Relaxed structures from a DFT study of P on Hf's site in HfZrO4 (P-1)

They can include metastable forms and reference structures, such as a clean host or a free molecule. Learned potentials proposed many of the starting structures, and made any amorphous part.

A periodic cell (Hf11O48PZr12, net moment 1 μB), relaxed in HSE06:
72
Lattice="-6.0065 5.1987 -5.2178 -6.0416 -5.2094 -5.2139 -3.3502 0.0228 10.493" pbc="T T T"
O -8.583 -0.847 -7.101
Zr -10.33 0.214 -6.677
Hf -7.376 -2.387 -6.27
Hf -7.356 2.806 -6.278
O -9.076 1.722 -6.017
O -10.974 -1.259 -5.315
O -6.383 -4.031 -5.247
O -6.246 1.296 -5.084
O -11.355 1.277 -5.013
O -8.164 -1.707 -4.442
O -8.074 3.505 -4.424
Hf -9.852 -2.819 -4.131
Hf -9.755 2.383 -4.111
Zr -6.86 -0.293 -3.694
Zr -12.078 -0.206 -3.64
O -8.595 0.882 -3.374
O -10.522 -1.338 -2.707
O -5.316 3.875 -2.723
O -5.392 -1.273 -2.597
O -5.808 1.375 -2.48
O -10.919 1.359 -2.444
O -5.921 -3.998 -2.32
O -7.729 -0.974 -1.823
O -2.506 -0.864 -1.818
O -7.694 4.273 -1.815
O -12.812 -0.845 -1.734
Zr -14.602 0.181 -1.469
Zr -9.33 0.199 -1.511
Zr -4.272 0.185 -1.509
Hf -6.422 -2.39 -1.088
Hf -6.477 2.829 -1.086
O -3.102 1.762 -0.818
O -8.163 -3.513 -0.721
O -8.186 1.717 -0.743
O -10.031 -1.268 -0.082
O -4.876 -1.266 -0.053
O -5.4 1.27 0.145
O -10.506 1.282 0.167
O -12.352 -1.69 0.849
O -7.22 -1.686 0.808
O -7.245 3.528 0.83
Hf -8.916 -2.803 1.104
Hf -8.916 2.376 1.142
Zr -6.029 -0.213 1.549
Zr -0.85 -0.138 1.517
Zr -11.09 -0.262 1.562
O -2.605 0.923 1.836
O -12.911 1.03 1.791
O -7.74 0.888 1.861
O -7.724 -4.22 1.97
O -9.581 -1.342 2.513
O -4.428 -1.337 2.526
O -9.56 3.887 2.551
O -10.111 -3.852 2.708
O -10.057 1.359 2.779
O -4.925 1.353 2.758
O -6.756 -0.921 3.484
Zr -3.316 0.262 3.715
Zr -8.486 0.236 3.783
Hf -5.448 -2.349 4.086
Hf -5.583 2.837 4.164
O -7.279 1.738 4.471
O -7.253 -3.485 4.643
O -9.245 -1.166 5.088
O -4.07 -1.24 5.161
O -9.09 3.92 5.164
O -4.47 1.301 5.361
P -7.412 -2.99 6.135
O -6.335 -1.868 6.119
Hf -8.048 2.416 6.373
Zr -5.131 -0.123 6.822
O -6.874 0.847 7.032

A periodic cell (Hf11O48PZr12, charge -1), relaxed in HSE06:
72
Lattice="-6.0065 5.1987 -5.2178 -6.0416 -5.2094 -5.2139 -3.3502 0.0228 10.493" pbc="T T T"
O -8.586 -0.869 -7.09
Zr -10.31 0.23 -6.708
Hf -7.385 -2.398 -6.279
Hf -7.348 2.812 -6.279
O -9.069 1.725 -6.007
O -6.467 -4.073 -5.29
O -10.973 -1.254 -5.322
O -6.257 1.311 -5.076
O -11.353 1.28 -5.011
O -8.171 -1.727 -4.43
O -8.074 3.504 -4.42
Hf -9.86 -2.823 -4.134
Hf -9.765 2.385 -4.103
Zr -6.884 -0.291 -3.692
Zr -12.075 -0.21 -3.645
O -8.603 0.88 -3.371
O -10.529 -1.349 -2.714
O -5.316 3.882 -2.731
O -5.451 -1.207 -2.531
O -5.812 1.398 -2.483
O -10.927 1.342 -2.438
O -5.941 -4.003 -2.305
O -7.778 -1.007 -1.826
O -12.819 -0.875 -1.751
O -2.519 -0.868 -1.809
O -7.698 4.267 -1.819
Zr -14.582 0.214 -1.454
Zr -9.341 0.193 -1.501
Zr -4.284 0.185 -1.505
Hf -6.441 -2.393 -1.078
Hf -6.473 2.836 -1.089
O -3.131 1.779 -0.829
O -8.181 -3.528 -0.722
O -8.168 1.705 -0.748
O -10.048 -1.292 -0.092
O -4.877 -1.277 -0.034
O -5.409 1.257 0.147
O -10.462 1.248 0.162
O -12.349 -1.722 0.849
O -7.236 -1.695 0.808
O -7.241 3.521 0.826
Hf -8.946 -2.82 1.103
Hf -8.917 2.373 1.137
Zr -0.853 -0.135 1.511
Zr -11.117 -0.257 1.559
Zr -6.036 -0.23 1.559
O -2.624 0.906 1.827
O -12.841 0.984 1.81
O -7.737 0.884 1.859
O -7.725 -4.228 1.959
O -4.447 -1.352 2.537
O -9.585 -1.349 2.507
O -9.564 3.881 2.552
O -10.109 -3.854 2.691
O -4.936 1.342 2.756
O -10.051 1.358 2.784
O -6.771 -0.93 3.491
Zr -3.331 0.239 3.715
Zr -8.502 0.233 3.779
Hf -5.491 -2.384 4.131
Hf -5.593 2.823 4.159
O -7.288 1.726 4.472
O -7.225 -3.539 4.662
O -4.032 -1.261 5.145
O -9.31 -1.127 5.069
O -9.079 3.921 5.164
O -4.487 1.267 5.355
O -6.227 -1.931 6.12
P -7.502 -2.968 6.214
Hf -8.052 2.41 6.376
Zr -5.148 -0.179 6.808
O -6.888 0.823 7.029

A periodic cell (Hf11O48PZr12, charge +1), relaxed in DD-RSH-CAM:
72
Lattice="-6.0065 5.1987 -5.2178 -6.0416 -5.2094 -5.2139 -3.3502 0.0228 10.493" pbc="T T T"
O -8.621 -0.868 -7.136
Zr -10.307 0.19 -6.63
Hf -7.391 -2.366 -6.288
Hf -7.356 2.836 -6.265
O -9.048 1.684 -5.953
O -10.995 -1.267 -5.292
O -6.509 -4.045 -5.231
O -6.239 1.363 -5.067
O -11.347 1.278 -4.944
O -8.219 -1.661 -4.477
O -8.123 3.545 -4.445
Hf -9.876 -2.801 -4.079
Hf -9.761 2.393 -4.102
Zr -6.935 -0.247 -3.809
Zr -12.108 -0.192 -3.586
O -8.576 0.88 -3.368
O -5.041 -1.997 -3.34
O -10.519 -1.318 -2.687
O -5.352 3.794 -2.695
O -5.761 1.223 -2.468
O -10.845 1.358 -2.381
O -5.964 -4.134 -2.209
O -7.472 -1.002 -1.929
O -2.509 -0.863 -1.826
O -7.753 4.198 -1.841
O -12.804 -0.798 -1.691
Zr -9.283 0.192 -1.494
Zr -4.164 0.275 -1.457
Hf -6.478 2.817 -1.076
Hf -6.489 -2.536 -1.021
O -3.114 1.771 -0.775
O -8.143 1.653 -0.71
O -8.164 -3.59 -0.629
O -4.928 -1.292 -0.242
O -10.002 -1.26 -0.106
O -10.491 1.279 0.169
O -5.37 1.276 0.18
O -12.352 -1.652 0.839
O -7.239 -1.68 0.784
O -7.263 3.567 0.818
Hf -8.931 2.409 1.143
Hf -8.934 -2.789 1.157
Zr -6.065 -0.205 1.524
Zr -0.875 -0.156 1.539
Zr -11.117 -0.223 1.56
O -7.729 0.929 1.867
O -2.6 0.96 1.886
O -12.908 1.165 1.917
O -7.668 -4.116 2.104
O -9.619 -1.303 2.474
O -4.506 -1.326 2.473
O -9.536 3.947 2.566
O -10.081 -3.82 2.738
O -10.042 1.404 2.78
O -4.923 1.365 2.783
O -6.789 -0.913 3.467
Zr -3.338 0.233 3.708
Zr -8.594 -4.943 3.845
Zr -8.476 0.29 3.75
Hf -5.508 -2.352 4.117
Hf -5.579 2.855 4.182
O -7.263 1.744 4.5
O -7.442 -3.262 4.904
O -9.384 -1.045 4.984
O -4.055 -1.25 5.11
O -9.096 3.947 5.195
O -4.46 1.316 5.387
O -6.15 -1.833 6.167
P -7.353 -2.767 6.396
Hf -8.028 2.415 6.385
Zr -5.078 -0.099 6.831
O -6.827 0.877 7.085

A periodic cell (Hf11O48PZr12, net moment 1 μB), relaxed in DD-RSH-CAM:
72
Lattice="-6.0065 5.1987 -5.2178 -6.0416 -5.2094 -5.2139 -3.3502 0.0228 10.493" pbc="T T T"
O -8.591 -0.858 -7.119
Zr -10.328 0.211 -6.673
Hf -7.38 -2.392 -6.27
Hf -7.362 2.804 -6.278
O -9.065 1.702 -5.996
O -6.377 -4.043 -5.253
O -10.984 -1.26 -5.325
O -6.234 1.304 -5.077
O -11.345 1.275 -5.004
O -8.175 -1.694 -4.459
O -8.089 3.523 -4.445
Hf -9.85 -2.82 -4.127
Hf -9.755 2.385 -4.112
Zr -6.872 -0.286 -3.697
Zr -12.087 -0.207 -3.64
O -8.585 0.902 -3.353
O -10.538 -1.335 -2.714
O -5.33 3.881 -2.732
O -5.418 -1.241 -2.586
O -5.79 1.385 -2.473
O -10.904 1.357 -2.436
O -5.912 -4.005 -2.308
O -7.753 -0.996 -1.848
O -12.832 -0.871 -1.76
O -2.519 -0.883 -1.839
O -7.705 4.26 -1.834
Zr -14.605 0.173 -1.472
Zr -9.326 0.2 -1.509
Zr -4.27 0.188 -1.509
Hf -6.429 -2.386 -1.092
Hf -6.483 2.83 -1.09
O -3.091 1.744 -0.793
O -8.151 -3.533 -0.7
O -8.171 1.697 -0.724
O -10.042 -1.27 -0.089
O -4.889 -1.269 -0.061
O -10.491 1.285 0.177
O -5.39 1.271 0.156
O -12.36 -1.67 0.825
O -7.234 -1.666 0.785
O -7.258 3.547 0.807
Hf -8.91 -2.805 1.107
Hf -8.911 2.375 1.143
Zr -6.034 -0.214 1.548
Zr -0.855 -0.139 1.515
Zr -11.089 -0.267 1.559
O -12.883 1.056 1.81
O -7.724 0.907 1.88
O -2.588 0.944 1.859
O -7.713 -4.204 1.992
O -9.592 -1.346 2.504
O -4.444 -1.337 2.52
O -9.572 3.891 2.548
O -10.1 -3.864 2.708
O -10.04 1.357 2.786
O -4.908 1.351 2.766
O -6.768 -0.937 3.465
Zr -3.31 0.263 3.716
Zr -8.482 0.241 3.784
Hf -5.451 -2.349 4.08
Hf -5.587 2.835 4.163
O -7.264 1.717 4.495
O -7.236 -3.513 4.663
O -9.273 -1.148 5.073
O -4.083 -1.239 5.153
O -9.102 3.912 5.154
O -4.456 1.304 5.369
P -7.382 -3.003 6.132
O -6.343 -1.867 6.098
Hf -8.043 2.42 6.373
Zr -5.131 -0.12 6.825
O -6.855 0.873 7.058

A periodic cell (Hf11O48PZr12, charge -1), relaxed in DD-RSH-CAM:
72
Lattice="-6.0065 5.1987 -5.2178 -6.0416 -5.2094 -5.2139 -3.3502 0.0228 10.493" pbc="T T T"
O -8.597 -0.885 -7.111
Zr -10.307 0.228 -6.704
Hf -7.393 -2.401 -6.278
Hf -7.355 2.808 -6.278
O -9.059 1.705 -5.987
O -6.465 -4.086 -5.299
O -10.984 -1.254 -5.332
O -6.246 1.319 -5.069
O -11.343 1.279 -5.001
O -8.183 -1.715 -4.446
O -8.088 3.521 -4.44
Hf -9.858 -2.824 -4.131
Hf -9.764 2.386 -4.105
Zr -6.896 -0.286 -3.697
Zr -12.083 -0.21 -3.646
O -8.591 0.9 -3.348
O -10.546 -1.347 -2.722
O -5.33 3.889 -2.742
O -5.476 -1.178 -2.52
O -5.794 1.411 -2.475
O -10.912 1.339 -2.429
O -5.933 -4.013 -2.29
O -7.8 -1.027 -1.85
O -12.835 -0.897 -1.773
O -2.532 -0.888 -1.829
O -7.709 4.252 -1.839
Zr -14.581 0.207 -1.455
Zr -9.336 0.193 -1.497
Zr -4.284 0.187 -1.505
Hf -6.448 -2.389 -1.08
Hf -6.479 2.839 -1.091
O -3.121 1.759 -0.806
O -8.168 -3.547 -0.701
O -8.153 1.686 -0.73
O -10.058 -1.295 -0.099
O -4.889 -1.281 -0.04
O -10.446 1.249 0.17
O -5.397 1.258 0.158
O -12.361 -1.7 0.825
O -7.249 -1.676 0.788
O -7.254 3.541 0.806
Hf -8.94 -2.823 1.104
Hf -8.91 2.372 1.137
Zr -0.86 -0.133 1.51
Zr -11.119 -0.262 1.555
Zr -6.04 -0.23 1.556
O -12.814 1.009 1.827
O -7.722 0.902 1.879
O -2.609 0.928 1.851
O -7.712 -4.208 1.983
O -9.597 -1.351 2.497
O -4.462 -1.351 2.53
O -9.578 3.886 2.548
O -10.095 -3.862 2.693
O -4.92 1.338 2.764
O -10.034 1.358 2.789
O -6.782 -0.946 3.472
Zr -3.325 0.239 3.719
Zr -8.499 0.237 3.781
Hf -5.493 -2.385 4.126
Hf -5.597 2.82 4.158
O -7.275 1.706 4.492
O -7.209 -3.561 4.687
O -4.041 -1.263 5.135
O -9.336 -1.11 5.053
O -9.092 3.913 5.154
O -4.474 1.27 5.363
O -6.228 -1.931 6.103
P -7.469 -2.979 6.212
Hf -8.049 2.412 6.375
Zr -5.15 -0.176 6.809
O -6.871 0.847 7.054
